Relaxed point defects in Ge8Se7S (P-1)

Each is one defect in a periodic cell, named by the atoms that it adds and removes. Nearby atoms may have rearranged, and its site needn't be the most stable one. Unless it was free, the lattice is the bulk crystal's, which may come from another functional.

One interstitial Zn atom (Ge48S6Se42Zn, charge +2), relaxed in r2SCAN+rVV10:
97
Lattice="-0.8652 -5.871 10.9001 -1.4199 9.7023 10.9133 -12.9296 -7.7622 0.0018" pbc="T T T"
Ge -7.594 -3.879 1.14
Ge -4.35 -1.972 1.126
Ge -10.837 -5.87 1.335
Ge -0.976 0.013 1.324
Se -7.112 -4.546 3.642
Se -3.973 -2.637 3.646
Se -10.472 -6.353 3.845
Se -0.803 -0.541 3.842
Ge -7.208 -0.822 3.854
Ge -10.299 -2.99 4.082
Ge -3.861 0.914 4.077
Ge -0.581 2.795 4.054
Zn -6.107 -2.682 4.94
Ge -12.292 -10.657 6.83
Ge -5.771 -6.78 6.799
Ge -2.595 -4.856 6.816
Ge -11.384 -4.837 6.819
Ge -1.684 0.983 6.833
Ge -9.066 -8.673 6.867
Ge -8.291 -2.798 7.009
Ge -4.953 -0.764 7.034
Se -12.113 -7.272 7.07
Se -8.873 -5.286 7.06
Se -11.252 -1.416 7.096
Se -2.479 -1.429 7.118
Se -7.968 0.478 7.063
Se -4.752 2.446 7.071
Se -1.523 4.406 7.089
Se -5.745 -3.219 7.247
S -9.359 -8.188 9.239
Se -12.56 -10.186 9.325
Se -6.102 -6.392 9.321
Se -2.793 -4.411 9.349
Se -11.674 -4.342 9.33
S -14.04 -0.416 9.253
Se -10.783 1.479 9.312
Se -1.975 1.454 9.324
Se -7.551 3.425 9.304
Se -4.293 5.356 9.317
S -5.255 -0.37 9.359
Ge -8.633 -5.876 9.535
Se -8.488 -2.363 9.457
Ge -11.752 -7.761 9.561
Ge -11.009 -1.882 9.614
Ge -2.123 -1.937 9.606
Ge -7.657 0.087 9.591
Ge -4.482 1.931 9.59
Ge -1.248 3.893 9.588
Ge -5.205 -4.123 10.043
Ge -13.949 -7.841 12.237
Ge -10.751 -5.737 12.173
Ge -7.664 -3.848 12.192
Ge -13.082 -1.987 12.225
Ge -4.306 -1.988 12.245
Ge -9.87 -0.043 12.225
Ge -6.585 1.859 12.206
Ge -3.369 3.784 12.197
Se -7.712 -7.305 12.377
Se -4.421 -5.433 12.433
S -5.779 4.157 12.423
Se -10.916 -9.298 12.478
Se -13.243 -5.386 12.528
Se -6.8 -1.482 12.546
Se -3.529 0.406 12.538
Se -12.367 0.45 12.517
Se -9.095 2.374 12.524
Se -2.648 6.241 12.516
S -1.152 -3.553 12.577
S -10.022 -3.445 12.585
Se -13.65 -8.384 14.735
Se -10.472 -6.369 14.723
Se -7.238 -4.411 14.722
Se -3.967 -2.559 14.722
Se -12.796 -2.483 14.737
Se -9.585 -0.531 14.735
Se -6.329 1.408 14.747
Se -3.1 3.335 14.739
Ge -5.994 4.514 14.743
Ge -13.534 -4.904 15.034
Ge -10.303 -2.976 14.984
Ge -12.65 0.917 15.033
Ge -9.426 2.76 15.03
Ge -2.863 6.712 15.023
Ge -7.103 -1.01 15.053
Ge -3.831 0.9 15.05
Ge -11.343 -4.874 17.722
Ge -8.112 -2.939 17.71
Ge -4.874 -0.987 17.723
Ge -14.618 -6.777 17.775
Se -14.448 -3.398 17.973
Se -11.211 -1.417 17.979
Se -7.978 0.504 17.976
Se -4.708 2.396 17.962
Ge -14.174 -3.982 20.477
Ge -10.922 -1.95 20.465
Ge -7.649 -0.023 20.466
Ge -4.347 1.905 20.454

One interstitial Zn atom (Ge48S6Se42Zn), loosely relaxed in r2SCAN+rVV10:
97
Lattice="-0.8652 -5.871 10.9001 -1.4199 9.7023 10.9133 -12.9296 -7.7622 0.0018" pbc="T T T"
Ge -4.249 -1.921 1.129
Ge -10.843 -5.844 1.287
Ge -7.51 -3.959 1.277
Ge -1.014 0.063 1.306
Zn -6.257 -0.876 3.637
Se -4.071 -2.409 3.71
Se -10.469 -6.363 3.791
Se -7.235 -4.388 3.793
Se -0.759 -0.502 3.819
Ge -0.571 2.836 4.001
Ge -10.371 -3.008 4.052
Ge -1.537 -2.896 4.076
Ge -3.766 1.071 4.07
Ge -7.823 -1.231 5.378
Ge -12.262 -10.693 6.792
Ge -9.064 -8.656 6.802
Ge -5.769 -6.773 6.76
Ge -11.213 -4.964 6.778
Ge -2.589 -4.847 6.76
Ge -1.665 0.995 6.792
Ge -4.984 -0.914 6.938
Se -8.812 -5.812 6.979
Ge -8.447 -3.101 7.029
Se -4.704 2.446 7.039
Se -12.117 -7.329 7.068
Se -5.815 -3.347 7.098
Se -11.234 -1.4 7.13
Se -2.48 -1.42 7.056
Se -8.01 0.61 7.128
Se -1.466 4.41 7.068
S -9.336 -8.377 9.226
S -14.026 -0.425 9.241
Se -7.535 3.453 9.204
Se -12.581 -10.22 9.294
Se -6.039 -6.365 9.267
Se -11.564 -4.362 9.288
Se -2.898 -4.347 9.264
S -5.202 -0.407 9.299
Se -10.772 1.454 9.332
Se -1.94 1.456 9.297
Se -4.276 5.363 9.285
Se -8.445 -2.28 9.444
Ge -8.589 -6.065 9.503
Ge -2.143 -1.929 9.55
Ge -11.7 -7.835 9.566
Ge -5.405 -3.899 9.566
Ge -10.963 -1.881 9.638
Ge -4.453 1.918 9.561
Ge -1.148 3.879 9.559
Ge -7.549 0.06 9.713
Ge -13.925 -7.805 12.196
Ge -7.537 -3.836 12.219
Ge -13.071 -2 12.237
Ge -4.252 -1.931 12.162
Ge -6.563 2.021 12.235
Ge -3.455 3.891 12.212
Se -7.632 -7.388 12.276
Ge -10.602 -5.801 12.268
Ge -9.822 -0.062 12.259
Se -4.382 -5.353 12.446
Se -10.886 -9.298 12.455
Se -13.145 -5.393 12.512
S -1.147 -3.509 12.525
Se -6.755 -1.404 12.469
Se -12.327 0.429 12.498
Se -3.499 0.484 12.47
Se -9.089 2.395 12.463
S -5.84 4.333 12.538
Se -2.643 6.305 12.492
S -9.939 -3.49 12.595
Se -13.687 -8.371 14.69
Se -7.088 -4.286 14.696
Se -12.74 -2.503 14.736
Se -3.89 -2.424 14.662
Se -6.299 1.473 14.726
Se -3.083 3.382 14.703
Se -9.536 -0.562 14.752
Se -10.608 -6.419 14.857
Ge -6.163 4.824 14.919
Ge -13.526 -4.909 15.016
Ge -10.232 -3.022 14.962
Ge -7.03 -0.984 14.992
Ge -12.617 0.907 15.01
Ge -3.813 0.962 14.986
Ge -9.387 2.864 14.963
Ge -8.03 -2.864 17.579
Ge -11.444 -4.827 17.741
Ge -4.818 -0.984 17.696
Ge -14.592 -6.762 17.768
Se -7.968 0.525 17.937
Se -4.683 2.412 17.932
Se -14.455 -3.408 17.966
Se -11.224 -1.498 17.976
Ge -10.906 -1.928 20.436
Ge -7.654 0.004 20.417
Ge -4.34 1.913 20.432
Ge -14.158 -3.995 20.47

One interstitial Zn atom (Ge48S6Se42Zn, charge +1, atomic moments summing to 0.5 μB), relaxed in r2SCAN+rVV10:
97
Lattice="-0.8652 -5.871 10.9001 -1.4199 9.7023 10.9133 -12.9296 -7.7622 0.0018" pbc="T T T"
Ge -7.589 -3.876 1.124
Ge -4.337 -1.957 1.14
Ge -10.843 -5.876 1.33
Ge -1.009 0.004 1.332
Se -7.117 -4.54 3.638
Se -3.984 -2.636 3.656
Se -10.469 -6.361 3.842
Ge -7.196 -0.818 3.845
Se -0.802 -0.552 3.847
Ge -10.285 -2.992 4.076
Ge -3.86 0.899 4.125
Ge -0.585 2.789 4.053
Zn -6.128 -2.68 4.967
Ge -12.293 -10.658 6.826
Ge -9.064 -8.672 6.837
Ge -5.779 -6.766 6.794
Ge -11.375 -4.831 6.811
Ge -2.595 -4.849 6.809
Ge -1.692 0.993 6.834
Ge -8.263 -2.801 6.988
Ge -4.972 -0.774 7.036
Se -12.117 -7.261 7.072
Se -8.866 -5.291 7.052
Se -11.244 -1.414 7.1
Se -2.488 -1.418 7.119
Se -7.967 0.477 7.054
Se -4.753 2.448 7.081
Se -1.528 4.414 7.088
Se -5.73 -3.233 7.291
S -9.359 -8.187 9.218
Se -12.559 -10.179 9.32
Se -6.09 -6.38 9.312
Se -2.809 -4.401 9.344
Se -11.672 -4.337 9.323
S -14.045 -0.409 9.253
Se -10.784 1.481 9.308
Se -1.982 1.465 9.33
Se -7.548 3.425 9.3
Se -4.298 5.364 9.32
S -5.256 -0.368 9.371
Ge -8.621 -5.879 9.532
Se -8.479 -2.362 9.459
Ge -11.744 -7.754 9.562
Ge -10.988 -1.879 9.623
Ge -2.126 -1.937 9.604
Ge -7.656 0.088 9.597
Ge -4.492 1.937 9.61
Ge -1.248 3.901 9.587
Ge -5.243 -4.056 9.959
Ge -13.951 -7.846 12.239
Ge -10.74 -5.747 12.176
Ge -7.643 -3.863 12.195
Ge -13.081 -1.997 12.225
Ge -4.305 -2.012 12.239
Ge -9.863 -0.052 12.216
Ge -6.579 1.851 12.208
Ge -3.391 3.774 12.196
Se -7.71 -7.305 12.349
S -5.788 4.152 12.431
Se -10.92 -9.3 12.468
Se -13.238 -5.395 12.526
Se -4.434 -5.428 12.476
Se -12.363 0.438 12.517
Se -3.53 0.398 12.543
Se -9.092 2.368 12.515
Se -2.648 6.23 12.516
S -1.157 -3.56 12.577
S -10.012 -3.451 12.582
Se -6.793 -1.488 12.551
Se -13.642 -8.392 14.736
Se -10.475 -6.369 14.726
Se -7.233 -4.391 14.734
Se -3.966 -2.573 14.729
Se -12.792 -2.491 14.741
Se -9.583 -0.545 14.734
Se -6.323 1.413 14.749
Se -3.098 3.326 14.741
Ge -6.008 4.517 14.767
Ge -13.532 -4.912 15.037
Ge -10.294 -2.989 14.979
Ge -12.647 0.91 15.036
Ge -9.415 2.762 15.022
Ge -2.875 6.701 15.018
Ge -7.101 -1.014 15.07
Ge -3.831 0.892 15.052
Ge -11.336 -4.874 17.712
Ge -8.113 -2.937 17.7
Ge -4.886 -0.983 17.722
Ge -14.611 -6.771 17.773
Se -14.447 -3.396 17.975
Se -11.213 -1.418 17.982
Se -7.979 0.512 17.962
Se -4.712 2.406 17.97
Ge -14.178 -3.977 20.482
Ge -10.914 -1.95 20.466
Ge -7.659 -0.008 20.467
Ge -4.354 1.916 20.467
